Relaxed point defects in PdZn6O8 (Fm-3m)

Each is one defect in a periodic cell, named by the atoms that it adds and removes. Nearby atoms may have rearranged, and its site needn't be the most stable one. Unless it was free, the lattice is the bulk crystal's, which may come from another functional.

One O vacancy (O47Pd6Zn36, charge +2), loosely relaxed in r2SCAN:
89
Lattice="8.5403 4.2701 -4.2701 4.2701 -8.5403 -4.2701 -4.2701 -4.2701 -8.5403" pbc="T T T"
Zn 8.39 -6.401 -14.951
Zn 6.369 -8.55 -14.937
O 6.341 -6.411 -14.941
Zn 2.13 -10.683 -12.956
O 8.611 -6.285 -12.888
Pd 0.016 -12.792 -12.787
Pd 4.241 -8.572 -12.783
O 6.242 -8.552 -12.798
O 4.23 -6.573 -12.787
Zn 6.366 -6.416 -12.802
O 6.561 -4.309 -12.838
Zn 6.403 -2.171 -12.814
O 4.292 -1.97 -12.778
O 2.249 -8.62 -12.737
O 4.198 -8.609 -10.793
O 8.56 -4.304 -10.842
O -0.021 -4.248 -10.81
O 4.342 0.08 -10.795
Zn 2.128 -8.397 -10.672
Zn -0.009 -6.369 -10.659
O 2.118 -6.363 -10.664
Zn 4.266 -6.381 -10.682
O 6.404 -6.429 -10.705
Zn 8.536 -6.408 -10.665
Zn 2.126 -4.25 -10.666
Zn 6.408 -4.285 -10.685
O 6.422 -2.176 -10.694
Zn 8.545 -2.17 -10.676
O 2.135 -2.106 -10.655
Zn 4.266 -2.149 -10.675
Zn 6.41 -0.137 -10.681
O 0.053 -8.609 -10.555
Zn 10.675 -4.268 -10.643
O 4.267 -4.263 -10.542
Pd 0.027 -8.566 -8.566
O 2.017 -8.602 -8.601
Zn 6.396 -6.417 -8.562
O 4.249 -6.273 -8.564
O 6.274 -4.291 -8.564
O 8.514 -1.978 -8.561
O 6.527 0.071 -8.615
O 0.002 -6.57 -8.547
O 8.536 -6.541 -8.55
Zn 2.119 -6.372 -8.534
Pd 4.278 -4.272 -8.545
O -2.261 -4.207 -8.479
O 2.276 -4.248 -8.527
O 10.83 -4.246 -8.507
O 4.307 -2.272 -8.549
Zn 6.413 -2.161 -8.54
Zn 2.173 -2.127 -8.543
Zn 10.642 -2.132 -8.547
O -0.068 -2.018 -8.476
Zn 6.409 2.138 -8.406
O 8.513 0.019 -6.568
O 6.388 -6.419 -6.451
O 4.292 -4.287 -6.544
O 2.129 -6.409 -6.402
Zn 4.262 -6.42 -6.442
Zn 8.536 -6.4 -6.431
Zn 2.172 -4.272 -6.401
Zn 6.405 -4.271 -6.433
Zn 0.139 -2.133 -6.408
O 2.186 -2.134 -6.407
Zn 4.298 -2.141 -6.4
O 6.419 -2.137 -6.405
Zn 8.52 -2.142 -6.4
Zn 2.176 0.001 -6.416
Zn 6.415 -0.002 -6.378
Zn 10.639 0.004 -6.409
Zn 8.545 2.134 -6.373
O 6.421 2.15 -6.366
O -0.056 -4.206 -6.276
O 4.308 0.005 -6.27
O 4.275 -8.536 -6.247
O 8.502 -4.294 -6.241
O 1.979 -4.262 -4.28
Pd -0.028 -4.248 -4.288
O -0.057 -2.256 -4.334
Zn 2.174 -2.144 -4.269
Zn 6.406 -2.108 -4.27
O 4.294 -1.998 -4.252
O 2.274 -0.018 -4.295
Pd 4.274 0.003 -4.269
Zn 6.407 2.144 -4.258
O 4.32 -6.532 -4.209
O 6.271 0.023 -4.25
Zn 2.119 -0.008 -2.172
O 2.131 -2.141 -2.131

One Zn vacancy (O48Pd6Zn35, charge -2), loosely relaxed in r2SCAN:
89
Lattice="8.5403 4.2701 -4.2701 4.2701 -8.5403 -4.2701 -4.2701 -4.2701 -8.5403" pbc="T T T"
O 6.279 -6.404 -14.954
Zn 4.27 -10.662 -14.935
Zn 6.518 -8.456 -14.936
Zn 6.52 -6.422 -12.905
Zn 10.57 -6.428 -12.891
O 2.271 -8.545 -12.81
Pd 4.273 -8.539 -12.811
O 6.272 -8.533 -12.819
O 4.264 -6.545 -12.798
Zn 2.15 -6.412 -12.795
O 6.543 -4.263 -12.808
O 4.271 -2.02 -12.837
Zn 2.025 -10.661 -12.731
O 8.538 -6.231 -12.677
O 4.277 -8.524 -10.819
O 0 -4.282 -10.823
O 8.541 -4.247 -10.791
O 4.269 -0.141 -10.846
O 2.264 -10.674 -10.679
Zn -2.028 -8.617 -10.703
Zn 2.024 -8.626 -10.695
Zn 6.392 -8.521 -10.686
Zn -0.007 -6.381 -10.655
O 2.155 -6.378 -10.671
Zn 4.27 -6.421 -10.695
O 6.385 -6.397 -10.653
Zn 8.547 -6.383 -10.656
Zn 2.135 -4.27 -10.677
Zn 6.409 -4.275 -10.69
O 2.115 -2.161 -10.687
Zn 4.277 -2.162 -10.699
O 6.41 -2.148 -10.672
Zn 6.296 0.082 -10.654
O 0.003 -8.402 -10.515
O 4.271 -4.262 -10.534
O 8.541 -6.551 -8.555
O -2.276 -4.28 -8.552
O 10.811 -4.28 -8.552
Zn 2.122 -2.127 -8.562
Zn 6.419 -2.136 -8.556
O 0.006 -1.994 -8.561
O 8.533 -1.995 -8.553
Pd 0.003 -8.52 -8.528
O 2.001 -8.533 -8.535
O -0.001 -6.521 -8.519
Zn -2.134 -6.405 -8.543
Zn 2.131 -6.417 -8.547
Zn 6.404 -6.405 -8.545
O 4.268 -6.263 -8.533
O 2.276 -4.262 -8.537
Pd 4.271 -4.267 -8.536
O 6.266 -4.265 -8.534
O 4.266 -2.276 -8.529
O 6.54 -0.004 -8.542
O 8.533 0.009 -6.55
O 4.276 -4.256 -6.546
Zn 2.134 -8.54 -6.407
Zn 0 -6.387 -6.391
O 2.13 -6.399 -6.419
Zn 4.264 -6.428 -6.434
O 6.426 -6.415 -6.436
Zn 2.124 -4.283 -6.408
Zn 6.42 -4.289 -6.402
Zn -0.001 -2.134 -6.41
O 2.125 -2.131 -6.414
Zn 4.271 -2.135 -6.409
O 6.417 -2.14 -6.404
Zn 8.544 -2.137 -6.407
Zn 6.417 0.011 -6.409
O 6.411 2.127 -6.4
O 4.271 -8.567 -6.302
O 0.008 -4.28 -6.267
O 8.537 -4.288 -6.266
O 4.265 -0.014 -6.271
O 4.274 -6.568 -4.413
Pd 0 -4.273 -4.274
O 2 -4.266 -4.276
O 0.008 -2.278 -4.264
Zn 2.126 -2.136 -4.262
O 4.277 -1.996 -4.287
O 2.275 -0.007 -4.284
Pd 4.27 -0.006 -4.278
O 6.266 -0.009 -4.279
Zn 6.409 2.143 -4.272
Zn 2.244 -6.379 -4.199
Zn 0 -2.155 -2.157
O 2.13 -2.124 -2.145
Zn 2.133 0.001 -2.129
Pd -0.007 -0.007 -0.023

One Pd vacancy (O48Pd5Zn36, charge -4), loosely relaxed in r2SCAN:
89
Lattice="8.5403 4.2701 -4.2701 4.2701 -8.5403 -4.2701 -4.2701 -4.2701 -8.5403" pbc="T T T"
Zn 6.532 -8.542 -15.087
O 6.385 -6.388 -14.928
Zn 2.01 -10.817 -12.814
O 2.276 -8.525 -12.809
Pd 4.268 -8.533 -12.802
O 6.262 -8.539 -12.798
O 4.274 -6.532 -12.804
Zn 6.451 -6.433 -12.837
O 8.544 -6.266 -12.804
O 6.544 -4.279 -12.81
O 4.265 -2.245 -12.808
Zn 6.281 -2.02 -12.809
Zn 0.001 -10.804 -10.805
O 4.267 -8.532 -10.801
O -0.002 -4.271 -10.829
O 8.538 -4.266 -10.819
Zn 4.273 -2.003 -10.808
Zn 6.282 -0.003 -10.794
O 2.155 -10.658 -10.659
Zn 2.089 -8.567 -10.704
O 2.127 -6.4 -10.676
Zn 4.269 -6.404 -10.676
O 6.412 -6.405 -10.672
Zn 2.151 -4.247 -10.702
Zn 6.379 -4.25 -10.712
O 2.107 -2.157 -10.654
O 6.419 -2.159 -10.654
Zn -0.024 -6.373 -10.632
Zn 8.564 -6.361 -10.644
O 4.266 -0.003 -10.567
O -0.004 -8.537 -10.538
O 4.265 -4.282 -10.537
O 4.274 -6.261 -8.55
Zn 2.152 -2.109 -8.565
Zn 6.379 -2.099 -8.563
Pd -0.004 -8.543 -8.546
O 1.992 -8.541 -8.55
O 8.541 -6.557 -8.543
O 0.004 -6.548 -8.537
Zn 2.161 -6.443 -8.52
Zn 6.388 -6.432 -8.519
O -2.024 -4.278 -8.536
O 2.271 -4.27 -8.54
Pd 4.269 -4.266 -8.549
O 6.267 -4.271 -8.54
O 10.566 -4.264 -8.547
O 4.266 -2.276 -8.53
O -0.003 -1.983 -8.54
O 8.536 -1.992 -8.544
O 6.547 -0.001 -8.533
O 4.274 -4.258 -6.551
O 4.274 -8.539 -6.515
Zn 8.565 -2.168 -6.45
O 8.544 -0.005 -6.546
Zn 0 -6.406 -6.406
O 2.121 -6.383 -6.429
O 6.432 -6.383 -6.428
Zn 8.54 -6.404 -6.407
Zn 2.16 -4.292 -6.37
Zn 6.387 -4.293 -6.379
Zn -0.025 -2.179 -6.438
O 2.127 -2.135 -6.41
Zn 4.269 -2.135 -6.407
O 6.412 -2.139 -6.406
Zn 2.134 0 -6.406
Zn 6.45 0.025 -6.38
O 6.385 2.116 -6.424
Zn 2.259 -8.539 -6.288
Zn 4.268 -6.539 -6.274
O 0.003 -4.276 -6.264
O 8.54 -4.269 -6.253
O 4.272 -0.008 -6.281
Zn 2.26 -6.521 -4.274
O 4.276 -6.297 -4.274
Pd 0.001 -4.265 -4.269
O 1.995 -4.265 -4.272
O -0.004 -2.274 -4.277
Zn -2.135 -2.136 -4.271
Zn 6.405 -2.135 -4.271
O 4.266 -2.008 -4.278
O 2.277 -0.003 -4.284
Pd 4.271 -0.005 -4.28
O 6.263 -0.014 -4.273
Zn 6.531 2.274 -4.269
Zn 2.09 -2.11 -4.246
O 2.155 -2.154 -2.155
Zn 2.135 -4.271 -2.135
Zn 0 -2.008 -2.007
Zn 2.009 -0.001 -1.998

One interstitial O atom (O49Pd6Zn36, charge -2), loosely relaxed in r2SCAN:
91
Lattice="8.5403 4.2701 -4.2701 4.2701 -8.5403 -4.2701 -4.2701 -4.2701 -8.5403" pbc="T T T"
Zn 6.406 -8.546 -14.946
O 6.326 -6.407 -14.876
Zn 8.551 -6.444 -14.891
Zn 2.161 -10.711 -12.857
O 6.372 -8.583 -12.859
O 4.321 -2.134 -12.884
Pd 4.345 -8.497 -12.766
O 4.371 -6.503 -12.765
Zn 2.184 -6.381 -12.821
Zn 6.418 -6.409 -12.812
O 8.564 -6.284 -12.839
O 6.585 -4.27 -12.825
Pd 4.223 -0.102 -12.767
O 2.45 -8.29 -12.562
O 0.091 -4.409 -10.881
O 4.37 -8.501 -10.765
O 8.581 -4.295 -10.825
Zn 4.281 -2.222 -10.762
O 4.261 -0.158 -10.784
O 2.166 -10.71 -10.667
Zn 0.054 -6.458 -10.726
Zn 4.278 -6.417 -10.652
O 6.476 -6.412 -10.677
Zn 8.595 -6.437 -10.719
Zn 2.152 -4.304 -10.712
O 4.334 -4.323 -10.661
Zn 6.429 -4.289 -10.692
Zn 10.693 -4.29 -10.668
O 2.099 -2.184 -10.718
O 6.464 -2.167 -10.708
Zn 6.401 -0.032 -10.698
Zn 2.18 -8.543 -10.636
O 2.169 -6.383 -10.589
O 0.002 -8.543 -10.541
O 8.663 -6.605 -8.687
O 4.279 -2.241 -8.694
Pd 0.028 -8.55 -8.552
O 2.027 -8.565 -8.559
O 0.012 -6.56 -8.551
Zn -2.111 -6.418 -8.572
Zn 6.464 -6.423 -8.618
O 2.244 -4.232 -8.642
Pd 4.245 -4.226 -8.637
Zn 6.415 -2.165 -8.569
Zn 10.643 -2.163 -8.555
Zn 2.136 -2.133 -8.57
O 8.586 -2.02 -8.578
O 6.564 -0.042 -8.589
Zn 2.15 -6.386 -8.538
O 4.271 -6.24 -8.523
O 10.768 -4.416 -8.527
O -2.302 -4.279 -8.519
O 6.256 -4.249 -8.545
O -0.037 -1.966 -8.529
O 6.731 -6.726 -6.74
O 4.043 -3.982 -6.747
O 8.564 -0.012 -6.58
Zn 4.328 -6.473 -6.463
O 2.056 -2.112 -6.462
Zn 4.292 -2.084 -6.481
O 6.462 -2.145 -6.456
Zn 2.17 -0.026 -6.452
Zn 6.454 -0.025 -6.454
O 6.452 2.095 -6.488
Zn 0.019 -6.423 -6.436
O 2.143 -6.431 -6.44
Zn 2.123 -4.273 -6.446
Zn 6.388 -4.309 -6.39
Zn 8.54 -2.154 -6.394
Zn 0.005 -2.13 -6.433
Zn 10.69 -0.033 -6.421
O 0.03 -4.299 -6.299
O 4.326 -0.054 -6.342
O 4.239 -8.547 -6.248
O 8.517 -4.255 -6.235
O 5.277 -5.36 -5.309
O 2.332 -0.124 -4.389
Pd 0.022 -4.292 -4.302
O 2.01 -4.271 -4.277
O 0.022 -2.298 -4.289
Zn -2.087 -2.15 -4.298
Zn 2.183 -2.18 -4.34
O 4.306 -2.054 -4.316
Pd 4.322 -0.064 -4.331
O 6.326 -0.061 -4.329
Zn 6.45 2.058 -4.315
O 3.982 -6.763 -3.963
Zn 0.037 -2.143 -2.173
O 2.155 -2.137 -2.159
Zn 2.197 -0.072 -2.177
Zn 4.334 2.125 -2.195

One interstitial O atom (O49Pd6Zn36, charge -1, atomic moments summing to 0.9 μB), loosely relaxed in r2SCAN:
91
Lattice="8.5403 4.2701 -4.2701 4.2701 -8.5403 -4.2701 -4.2701 -4.2701 -8.5403" pbc="T T T"
Zn 6.406 -8.54 -14.945
O 6.344 -6.408 -14.888
Zn 8.527 -6.432 -14.906
Zn 6.414 -4.293 -14.949
O 6.303 -8.568 -12.842
Pd 4.293 -8.517 -12.786
O 4.325 -6.522 -12.781
Zn 2.176 -6.366 -12.791
Zn 6.4 -6.404 -12.81
O 8.553 -6.277 -12.832
O 6.565 -4.267 -12.809
O 4.297 -2.053 -12.844
Pd 4.24 -0.038 -12.786
Zn 2.201 -10.758 -12.707
O 2.346 -8.345 -12.645
O 0.127 -4.434 -10.882
O 4.321 -8.526 -10.793
O 8.56 -4.286 -10.824
O 4.262 -0.082 -10.795
O 2.155 -10.694 -10.664
Zn 2.163 -8.527 -10.651
Zn 0.046 -6.458 -10.722
Zn 4.278 -6.423 -10.656
O 6.445 -6.407 -10.69
Zn 8.587 -6.446 -10.726
Zn 2.156 -4.297 -10.695
Zn 6.413 -4.273 -10.684
Zn 10.663 -4.31 -10.662
O 2.127 -2.161 -10.696
Zn 4.281 -2.182 -10.717
O 6.436 -2.155 -10.688
Zn 0.107 -2.117 -10.723
Zn 6.398 -0.034 -10.665
O 2.181 -6.402 -10.611
O 4.305 -4.301 -10.582
O -0.007 -8.535 -10.535
O 8.691 -6.599 -8.703
Zn 6.458 -6.399 -8.658
O 2.011 -8.552 -8.552
Pd 0.017 -8.546 -8.551
Zn 2.115 -6.377 -8.559
O 2.263 -4.251 -8.595
Pd 4.26 -4.244 -8.566
O 4.276 -2.256 -8.632
Zn 2.128 -2.141 -8.563
Zn 6.415 -2.15 -8.564
O 8.577 -2.009 -8.573
O 6.563 -0.025 -8.576
O -0.003 -6.557 -8.536
Zn -2.126 -6.416 -8.55
O 4.278 -6.249 -8.543
O -2.29 -4.287 -8.515
O 6.264 -4.254 -8.547
O 10.789 -4.349 -8.532
Zn 10.642 -2.163 -8.534
O -0.021 -1.979 -8.538
O 6.857 -6.86 -6.863
O 4.122 -4.061 -6.631
O 8.563 -0.003 -6.571
Zn 4.166 -6.513 -6.509
O 2.08 -2.139 -6.473
Zn 4.252 -2.088 -6.469
O 6.456 -2.125 -6.456
Zn 2.16 -0.029 -6.454
O 6.46 2.111 -6.482
Zn 0.005 -6.415 -6.425
O 2.134 -6.427 -6.438
Zn 2.132 -4.264 -6.433
Zn 6.38 -4.158 -6.386
Zn 0.023 -2.124 -6.411
Zn 8.543 -2.135 -6.399
Zn 6.441 -0.009 -6.442
O 4.247 -8.559 -6.253
O 0.02 -4.292 -6.288
O 8.526 -4.257 -6.251
O 4.324 -0.045 -6.342
O 5.688 -5.773 -5.709
O 2.33 -0.154 -4.423
Pd 0.019 -4.282 -4.292
O 2.006 -4.267 -4.273
O 0.019 -2.29 -4.295
Zn 2.185 -2.183 -4.326
Zn -2.092 -2.136 -4.289
O 4.311 -2.051 -4.317
Pd 4.313 -0.055 -4.329
O 6.328 -0.044 -4.321
Zn 6.453 2.083 -4.309
O 4.058 -6.639 -4.051
Zn 0.026 -2.143 -2.165
Zn 2.177 -0.125 -2.171
O 2.141 -2.15 -2.14

One interstitial Zn atom (O48Pd6Zn37, charge +2), loosely relaxed in r2SCAN:
91
Lattice="8.5403 4.2701 -4.2701 4.2701 -8.5403 -4.2701 -4.2701 -4.2701 -8.5403" pbc="T T T"
Zn 6.377 -8.559 -14.957
Zn 8.527 -6.489 -14.893
O 6.383 -6.423 -14.948
Zn 6.327 -4.278 -14.891
Zn 2.181 -10.75 -12.823
O 2.128 -8.555 -12.819
Pd 4.219 -8.555 -12.821
O 6.187 -8.554 -12.821
O 4.246 -6.558 -12.813
Zn 6.373 -6.414 -12.814
Zn 2.187 -6.349 -12.816
O 8.522 -6.282 -12.832
O 6.526 -4.279 -12.821
Zn 6.387 -2.133 -12.818
O 4.254 -1.951 -12.817
O 8.524 -4.289 -10.883
O 4.244 -8.551 -10.827
O -0.006 -4.287 -10.832
O 4.253 -0.009 -10.825
O 2.127 -10.697 -10.68
O -0.018 -8.553 -10.677
Zn 6.374 -8.545 -10.687
O 2.125 -6.409 -10.676
Zn 4.262 -6.42 -10.672
O 6.392 -6.418 -10.689
Zn 8.524 -6.438 -10.715
Zn 2.13 -4.272 -10.678
Zn 6.397 -4.28 -10.683
Zn 10.657 -4.289 -10.699
O 2.125 -2.146 -10.686
Zn 4.262 -2.13 -10.67
O 6.396 -2.144 -10.686
Zn 6.408 -0.015 -10.686
Zn 2.182 -8.555 -10.625
Zn -0.016 -6.351 -10.624
O 4.265 -4.276 -10.493
Pd -0.018 -8.554 -8.582
O 1.975 -8.558 -8.562
O -0.016 -6.561 -8.559
O 8.533 -6.615 -8.565
Zn 6.398 -6.43 -8.564
O 10.796 -4.283 -8.555
Zn 10.599 -2.216 -8.551
Zn 2.109 -2.145 -8.558
Zn 6.413 -2.148 -8.555
O -0.025 -2.009 -8.555
O 8.54 -2.007 -8.559
O 6.595 -0.01 -8.552
Zn 2.126 -6.415 -8.548
O 4.264 -6.271 -8.549
O -2.292 -4.272 -8.544
O 2.272 -4.274 -8.546
Pd 4.266 -4.278 -8.523
O 6.263 -4.284 -8.55
O 4.264 -2.282 -8.549
O 8.537 -0.001 -6.557
Zn 4.261 -6.486 -6.487
Zn 2.061 -4.28 -6.485
Zn 6.458 -4.284 -6.481
Zn 4.261 -2.074 -6.489
Zn -0.014 -6.415 -6.433
O 2.121 -6.425 -6.424
O 6.397 -6.426 -6.427
O 4.262 -4.282 -6.427
Zn -0.009 -2.144 -6.415
O 2.122 -2.138 -6.427
O 6.405 -2.138 -6.421
Zn 8.532 -2.143 -6.412
Zn 6.409 0 -6.412
O 6.389 2.125 -6.419
O 4.254 -8.548 -6.271
O 0 -4.282 -6.273
O 8.518 -4.29 -6.278
O 4.261 -0.015 -6.285
Pd 4.255 -8.521 -4.279
O 4.251 -6.428 -4.284
Pd 0.024 -4.282 -4.277
O 2.119 -4.28 -4.285
Zn 4.259 -4.283 -4.28
O 0.001 -2.288 -4.282
Zn -2.132 -2.145 -4.279
Zn 2.064 -2.086 -4.285
O 4.266 -2.138 -4.284
O 2.267 -0.022 -4.288
Pd 4.261 -0.043 -4.286
O 6.26 -0.01 -4.28
Zn 6.395 2.125 -4.28
Zn -0.019 -2.128 -2.152
O 2.118 -2.138 -2.141
Zn 2.127 -0.012 -2.143
Zn 4.263 2.107 -2.15

One interstitial Pd atom (O48Pd7Zn36, charge +4), loosely relaxed in r2SCAN:
91
Lattice="8.5403 4.2701 -4.2701 4.2701 -8.5403 -4.2701 -4.2701 -4.2701 -8.5403" pbc="T T T"
Zn 6.377 -8.558 -14.95
O 6.381 -6.399 -14.924
Zn 6.31 -4.253 -14.855
Zn 8.53 -6.535 -14.842
O 2.05 -8.663 -12.854
Zn 2.23 -10.768 -12.81
Pd 4.234 -8.545 -12.809
O 6.175 -8.532 -12.807
O 4.244 -6.549 -12.796
Zn 6.366 -6.378 -12.806
Zn 2.233 -6.299 -12.822
O 8.532 -6.272 -12.843
O 6.532 -4.258 -12.818
O 4.275 -1.907 -12.816
O 8.527 -4.298 -10.91
O 4.255 -8.551 -10.815
O 0.016 -8.394 -10.768
O 0.014 -4.303 -10.829
O 4.253 -0.026 -10.805
O 2.124 -10.679 -10.655
Zn 6.389 -8.539 -10.68
O 2.155 -6.395 -10.693
O 6.406 -6.405 -10.686
Zn 8.539 -6.441 -10.725
Zn 2.15 -4.269 -10.666
Zn 6.407 -4.272 -10.677
Zn 10.663 -4.276 -10.69
Zn 0.012 -2.168 -10.664
O 2.14 -2.148 -10.668
O 6.406 -2.139 -10.671
Zn 2.218 -8.54 -10.591
Zn 4.276 -6.429 -10.647
Zn 0.01 -6.304 -10.569
Zn 4.273 -2.102 -10.635
O 4.286 -4.242 -10.449
Pd -0.009 -8.548 -8.583
Zn 6.404 -6.435 -8.559
O 4.275 -6.267 -8.557
Zn 6.446 -2.166 -8.551
O 8.568 -1.994 -8.56
Zn 2.16 -10.656 -8.537
O 1.985 -8.53 -8.55
O 8.536 -6.636 -8.543
O -0.004 -6.549 -8.528
Zn -2.134 -6.382 -8.529
Zn 2.135 -6.406 -8.542
O 2.289 -4.283 -8.534
Pd 4.284 -4.27 -8.511
O 6.283 -4.286 -8.539
O 10.8 -4.297 -8.543
O -2.288 -4.241 -8.519
O 4.281 -2.274 -8.514
Zn 2.114 -2.158 -8.548
Zn 10.58 -2.246 -8.532
O 0.004 -2.001 -8.543
O 6.64 -0.011 -8.549
Zn 4.26 -6.511 -6.517
Zn 2.054 -4.27 -6.491
Zn 6.507 -4.295 -6.503
Zn 4.288 -2.018 -6.512
O 8.544 0.014 -6.547
Zn -0.005 -6.381 -6.437
O 2.118 -6.416 -6.391
O 6.416 -6.45 -6.427
Zn -2.115 -4.275 -6.405
Zn 0.002 -2.135 -6.406
O 2.151 -2.136 -6.429
O 6.434 -2.146 -6.433
Zn 8.541 -2.136 -6.407
Zn 6.436 0.015 -6.405
O 6.402 2.144 -6.421
O 4.258 -8.512 -6.258
O 4.262 -4.419 -6.321
O 0.017 -4.261 -6.27
O 8.541 -4.289 -6.266
O 4.289 0.019 -6.283
O 4.38 -2.223 -4.409
Pd 4.259 -8.504 -4.265
Pd 0.044 -4.269 -4.273
Pd 4.27 -4.27 -4.272
O 0 -2.273 -4.272
Zn 2.049 -2.048 -4.274
O 2.291 -0.034 -4.297
Pd 4.286 -0.038 -4.283
O 6.285 0.023 -4.274
Zn 6.405 2.134 -4.273
O 2.225 -4.154 -4.23
O 4.168 -6.32 -4.136
Zn -0.009 -2.106 -2.153
O 2.127 -2.095 -2.118
Zn 2.136 -0.001 -2.137

One interstitial Pd atom (O48Pd7Zn36, charge +2, atomic moments summing to 1.9 μB), relaxed in r2SCAN:
91
Lattice="8.5403 4.2701 -4.2701 4.2701 -8.5403 -4.2701 -4.2701 -4.2701 -8.5403" pbc="T T T"
Zn 6.398 -8.546 -14.95
O 6.403 -6.405 -14.95
Zn 8.541 -6.482 -14.871
Zn 6.331 -4.268 -14.871
Zn 2.213 -10.753 -12.814
O 2.185 -8.549 -12.811
Pd 4.254 -8.542 -12.814
O 6.236 -8.539 -12.816
O 4.272 -6.543 -12.809
Zn 6.397 -6.403 -12.808
Zn 2.211 -6.33 -12.809
O 8.538 -6.273 -12.812
O 6.54 -4.268 -12.806
Zn 6.403 -2.129 -12.804
O 4.272 -1.966 -12.808
O 8.541 -4.277 -10.85
O 4.275 -8.542 -10.814
O 0.004 -4.269 -10.817
O 4.268 -0.002 -10.812
O 2.134 -10.678 -10.677
Zn 6.399 -8.534 -10.682
O 2.138 -6.405 -10.676
Zn 4.282 -6.408 -10.666
O 6.41 -6.407 -10.68
Zn 8.542 -6.415 -10.686
Zn 2.142 -4.264 -10.67
Zn 6.407 -4.272 -10.677
Zn 10.673 -4.282 -10.685
Zn 0.012 -2.149 -10.678
O 2.14 -2.136 -10.678
Zn 4.272 -2.126 -10.668
O 6.404 -2.138 -10.676
O -0.002 -8.539 -10.634
Zn 2.212 -8.541 -10.601
Zn 0.001 -6.33 -10.601
O 4.274 -4.267 -10.507
Pd -0.001 -8.544 -8.561
Zn 6.412 -6.415 -8.552
O 6.274 -4.277 -8.55
Zn 2.129 -2.134 -8.552
O 1.998 -8.545 -8.541
O 8.543 -6.579 -8.547
O 0.001 -6.545 -8.539
Zn 2.136 -6.407 -8.542
O 4.274 -6.269 -8.546
O -2.272 -4.272 -8.54
O 2.276 -4.27 -8.544
Pd 4.275 -4.271 -8.526
O 10.811 -4.281 -8.548
O 4.274 -2.271 -8.543
Zn 10.601 -2.214 -8.546
Zn 6.415 -2.139 -8.547
O 0.005 -2.001 -8.545
O 8.541 -2.002 -8.548
O 6.578 -0.005 -8.541
Zn 6.414 2.13 -8.535
Zn 4.271 -6.483 -6.483
Zn 2.06 -4.272 -6.484
O 4.276 -4.273 -6.453
Zn 6.483 -4.275 -6.485
Zn 4.272 -2.06 -6.483
O 8.541 0.003 -6.544
Zn -0.008 -6.407 -6.42
O 2.136 -6.41 -6.41
O 6.407 -6.411 -6.412
Zn -2.126 -4.28 -6.405
Zn 0.001 -2.136 -6.407
O 2.139 -2.135 -6.41
O 6.411 -2.139 -6.407
Zn 8.542 -2.136 -6.408
Zn 6.415 0.003 -6.404
O 6.404 2.131 -6.408
O 4.271 -8.546 -6.27
O -0.002 -4.273 -6.273
O 8.544 -4.278 -6.273
O 4.275 0 -6.274
Pd 4.269 -8.525 -4.271
O 4.264 -6.452 -4.274
Pd 0.02 -4.272 -4.274
O 2.089 -4.264 -4.277
Pd 4.272 -4.273 -4.273
O -0.003 -2.274 -4.273
Zn 2.06 -2.061 -4.272
O 4.279 -2.093 -4.272
O 2.276 -0.002 -4.277
Pd 4.275 -0.021 -4.275
O 6.275 0.005 -4.268
Zn 6.407 2.133 -4.272
Zn -0.008 -2.125 -2.138
O 2.137 -2.134 -2.134
Zn 2.137 -0.002 -2.137

One interstitial Pd atom (O48Pd7Zn36, charge +3, atomic moments summing to 1 μB), loosely relaxed in r2SCAN:
91
Lattice="8.5403 4.2701 -4.2701 4.2701 -8.5403 -4.2701 -4.2701 -4.2701 -8.5403" pbc="T T T"
Zn 6.389 -8.552 -14.949
Zn 8.537 -6.493 -14.856
O 6.385 -6.405 -14.926
Zn 6.333 -4.259 -14.85
O 2.06 -8.66 -12.857
Zn 2.23 -10.766 -12.814
Pd 4.219 -8.546 -12.816
O 6.17 -8.533 -12.811
O 4.241 -6.554 -12.806
Zn 6.387 -6.387 -12.801
Zn 2.226 -6.298 -12.819
O 8.543 -6.273 -12.817
O 6.539 -4.261 -12.799
O 4.286 -1.919 -12.811
O 4.246 -8.552 -10.825
O 0.009 -4.292 -10.832
O 8.534 -4.291 -10.842
O 4.262 -0.01 -10.805
O 2.134 -10.686 -10.661
Zn 6.389 -8.536 -10.681
O 2.137 -6.415 -10.694
Zn 4.272 -6.412 -10.668
O 6.401 -6.421 -10.686
Zn 8.54 -6.427 -10.704
Zn 2.145 -4.266 -10.674
Zn 6.406 -4.271 -10.677
Zn 10.668 -4.278 -10.681
Zn 0.007 -2.161 -10.678
O 2.133 -2.134 -10.679
Zn 4.272 -2.12 -10.656
O 6.411 -2.123 -10.669
O 0.012 -8.497 -10.616
Zn 2.204 -8.545 -10.577
Zn 0.004 -6.329 -10.581
O 4.279 -4.255 -10.516
Pd -0.002 -8.542 -8.552
Zn 6.393 -6.433 -8.563
O 4.27 -6.27 -8.57
O 2.279 -4.281 -8.563
O 6.274 -4.285 -8.557
Zn 2.121 -2.153 -8.555
Zn 6.428 -2.159 -8.554
O 8.574 -1.991 -8.55
O 1.994 -8.533 -8.522
O 8.528 -6.626 -8.547
O 0.003 -6.545 -8.516
Zn -2.12 -6.384 -8.523
Zn 2.136 -6.406 -8.541
Pd 4.275 -4.273 -8.536
O 10.809 -4.298 -8.54
O -2.283 -4.24 -8.525
O 4.271 -2.272 -8.541
Zn 10.588 -2.245 -8.536
O 0.008 -1.998 -8.549
O 6.645 -0.013 -8.545
Zn 4.268 -6.484 -6.503
Zn 2.071 -4.267 -6.507
O 4.262 -4.317 -6.471
Zn 6.482 -4.285 -6.507
Zn 4.277 -2.05 -6.501
O 8.552 0.013 -6.546
Zn 0.001 -6.405 -6.418
O 2.136 -6.399 -6.391
O 6.404 -6.438 -6.43
Zn -2.116 -4.278 -6.403
Zn 0.001 -2.136 -6.407
O 2.14 -2.128 -6.425
O 6.429 -2.139 -6.429
Zn 8.541 -2.135 -6.406
Zn 6.426 0.011 -6.407
O 6.41 2.131 -6.407
O 4.264 -8.522 -6.255
O 0.027 -4.262 -6.262
O 8.533 -4.286 -6.27
O 4.283 0.006 -6.282
Pd 4.265 -8.502 -4.262
Pd 0.055 -4.269 -4.271
Pd 4.272 -4.271 -4.273
O -0.003 -2.276 -4.268
O 4.369 -2.18 -4.339
Zn -2.117 -2.123 -4.26
Zn 2.046 -2.049 -4.27
O 2.287 -0.035 -4.29
Pd 4.279 -0.043 -4.284
O 6.275 0.025 -4.275
Zn 6.406 2.135 -4.272
O 4.177 -6.364 -4.207
O 2.214 -4.155 -4.229
Zn -0.005 -2.111 -2.141
O 2.139 -2.105 -2.116
Zn 2.136 -0.001 -2.136
